Relaxed structures from a DFT study of a single Ir adatom on Ir(111) under 1.5% of biaxial tension

They can include metastable forms and reference structures, such as a clean host or a free molecule. Learned potentials proposed many of the starting structures, and made any amorphous part.

A clean slab (Ir64), relaxed in r2SCAN+rVV10 with the first 32 atoms held:
64
Lattice="11.0069 0 0 5.5034 9.5322 0 0 0 22.1" pbc="T T F"
Ir 1.376 0.794 2
Ir 4.128 0.794 2
Ir 6.879 0.794 2
Ir 9.631 0.794 2
Ir 2.752 3.177 2
Ir 5.503 3.177 2
Ir 8.255 3.177 2
Ir 11.007 3.177 2
Ir 4.128 5.561 2
Ir 6.879 5.561 2
Ir 9.631 5.561 2
Ir 12.383 5.561 2
Ir 5.503 7.944 2
Ir 8.255 7.944 2
Ir 11.007 7.944 2
Ir 13.759 7.944 2
Ir 2.752 1.589 4.214
Ir 5.503 1.589 4.214
Ir 8.255 1.589 4.214
Ir 11.007 1.589 4.214
Ir 4.128 3.972 4.214
Ir 6.879 3.972 4.214
Ir 9.631 3.972 4.214
Ir 12.383 3.972 4.214
Ir 5.503 6.355 4.214
Ir 8.255 6.355 4.214
Ir 11.007 6.355 4.214
Ir 13.759 6.355 4.214
Ir 6.879 8.738 4.214
Ir 9.631 8.738 4.214
Ir 12.383 8.738 4.214
Ir 15.134 8.738 4.214
Ir 0 0 6.371
Ir 2.752 0 6.371
Ir 5.503 0 6.371
Ir 8.255 0 6.371
Ir 1.376 2.383 6.371
Ir 4.128 2.383 6.371
Ir 6.879 2.383 6.371
Ir 9.631 2.383 6.371
Ir 2.752 4.766 6.371
Ir 5.503 4.766 6.371
Ir 8.255 4.766 6.371
Ir 11.007 4.766 6.371
Ir 4.128 7.149 6.371
Ir 6.879 7.149 6.371
Ir 9.631 7.149 6.371
Ir 12.383 7.149 6.371
Ir 1.376 0.794 8.527
Ir 4.128 0.794 8.527
Ir 6.879 0.794 8.527
Ir 9.631 0.794 8.527
Ir 2.752 3.177 8.527
Ir 5.503 3.177 8.527
Ir 8.255 3.177 8.527
Ir 11.007 3.177 8.527
Ir 4.128 5.561 8.527
Ir 6.879 5.561 8.527
Ir 9.631 5.561 8.527
Ir 12.383 5.561 8.527
Ir 5.503 7.944 8.527
Ir 8.255 7.944 8.527
Ir 11.007 7.944 8.527
Ir 13.759 7.944 8.527

A clean slab (Ir64), relaxed in PBEsol with the first 32 atoms held:
64
Lattice="10.9965 0 0 5.4983 9.5233 0 0 0 22.0792" pbc="T T F"
Ir 1.375 0.794 1.998
Ir 4.124 0.794 1.998
Ir 6.873 0.794 1.998
Ir 9.622 0.794 1.998
Ir 2.749 3.174 1.998
Ir 5.498 3.174 1.998
Ir 8.247 3.174 1.998
Ir 10.996 3.174 1.998
Ir 4.124 5.555 1.998
Ir 6.873 5.555 1.998
Ir 9.622 5.555 1.998
Ir 12.371 5.555 1.998
Ir 5.498 7.936 1.998
Ir 8.247 7.936 1.998
Ir 10.996 7.936 1.998
Ir 13.746 7.936 1.998
Ir 2.749 1.587 4.21
Ir 5.498 1.587 4.21
Ir 8.247 1.587 4.21
Ir 10.996 1.587 4.21
Ir 4.124 3.968 4.21
Ir 6.873 3.968 4.21
Ir 9.622 3.968 4.21
Ir 12.371 3.968 4.21
Ir 5.498 6.349 4.21
Ir 8.247 6.349 4.21
Ir 10.996 6.349 4.21
Ir 13.746 6.349 4.21
Ir 6.873 8.73 4.21
Ir 9.622 8.73 4.21
Ir 12.371 8.73 4.21
Ir 15.12 8.73 4.21
Ir 0 0 6.367
Ir 2.749 0 6.367
Ir 5.498 0 6.367
Ir 8.247 0 6.367
Ir 1.375 2.381 6.367
Ir 4.124 2.381 6.367
Ir 6.873 2.381 6.367
Ir 9.622 2.381 6.367
Ir 2.749 4.762 6.367
Ir 5.498 4.762 6.367
Ir 8.247 4.762 6.367
Ir 10.996 4.762 6.367
Ir 4.124 7.143 6.367
Ir 6.873 7.143 6.367
Ir 9.622 7.143 6.367
Ir 12.371 7.143 6.367
Ir 1.375 0.794 8.517
Ir 4.124 0.794 8.517
Ir 6.873 0.794 8.517
Ir 9.622 0.794 8.517
Ir 2.749 3.174 8.517
Ir 5.498 3.174 8.517
Ir 8.247 3.174 8.517
Ir 10.996 3.174 8.517
Ir 4.124 5.555 8.517
Ir 6.873 5.555 8.517
Ir 9.622 5.555 8.517
Ir 12.371 5.555 8.517
Ir 5.498 7.936 8.517
Ir 8.247 7.936 8.517
Ir 10.996 7.936 8.517
Ir 13.746 7.936 8.517

A clean slab (Ir64), relaxed in RPBE with the first 32 atoms held:
64
Lattice="11.1573 0 0 5.5787 9.6625 0 0 0 22.4021" pbc="T T F"
Ir 1.395 0.805 2.027
Ir 4.184 0.805 2.027
Ir 6.973 0.805 2.027
Ir 9.763 0.805 2.027
Ir 2.789 3.221 2.027
Ir 5.579 3.221 2.027
Ir 8.368 3.221 2.027
Ir 11.157 3.221 2.027
Ir 4.184 5.637 2.027
Ir 6.973 5.637 2.027
Ir 9.763 5.637 2.027
Ir 12.552 5.637 2.027
Ir 5.579 8.052 2.027
Ir 8.368 8.052 2.027
Ir 11.157 8.052 2.027
Ir 13.947 8.052 2.027
Ir 2.789 1.61 4.271
Ir 5.579 1.61 4.271
Ir 8.368 1.61 4.271
Ir 11.157 1.61 4.271
Ir 4.184 4.026 4.271
Ir 6.973 4.026 4.271
Ir 9.763 4.026 4.271
Ir 12.552 4.026 4.271
Ir 5.579 6.442 4.271
Ir 8.368 6.442 4.271
Ir 11.157 6.442 4.271
Ir 13.947 6.442 4.271
Ir 6.973 8.857 4.271
Ir 9.763 8.857 4.271
Ir 12.552 8.857 4.271
Ir 15.341 8.857 4.271
Ir 0 0 6.456
Ir 2.789 0 6.456
Ir 5.579 0 6.456
Ir 8.368 0 6.456
Ir 1.395 2.416 6.456
Ir 4.184 2.416 6.456
Ir 6.973 2.416 6.456
Ir 9.763 2.416 6.456
Ir 2.789 4.831 6.456
Ir 5.579 4.831 6.456
Ir 8.368 4.831 6.456
Ir 11.157 4.831 6.456
Ir 4.184 7.247 6.456
Ir 6.973 7.247 6.456
Ir 9.763 7.247 6.456
Ir 12.552 7.247 6.456
Ir 1.395 0.805 8.64
Ir 4.184 0.805 8.64
Ir 6.973 0.805 8.64
Ir 9.763 0.805 8.64
Ir 2.789 3.221 8.64
Ir 5.579 3.221 8.64
Ir 8.368 3.221 8.64
Ir 11.157 3.221 8.64
Ir 4.184 5.637 8.64
Ir 6.973 5.637 8.64
Ir 9.763 5.637 8.64
Ir 12.552 5.637 8.64
Ir 5.579 8.052 8.64
Ir 8.368 8.052 8.64
Ir 11.157 8.052 8.64
Ir 13.947 8.052 8.64
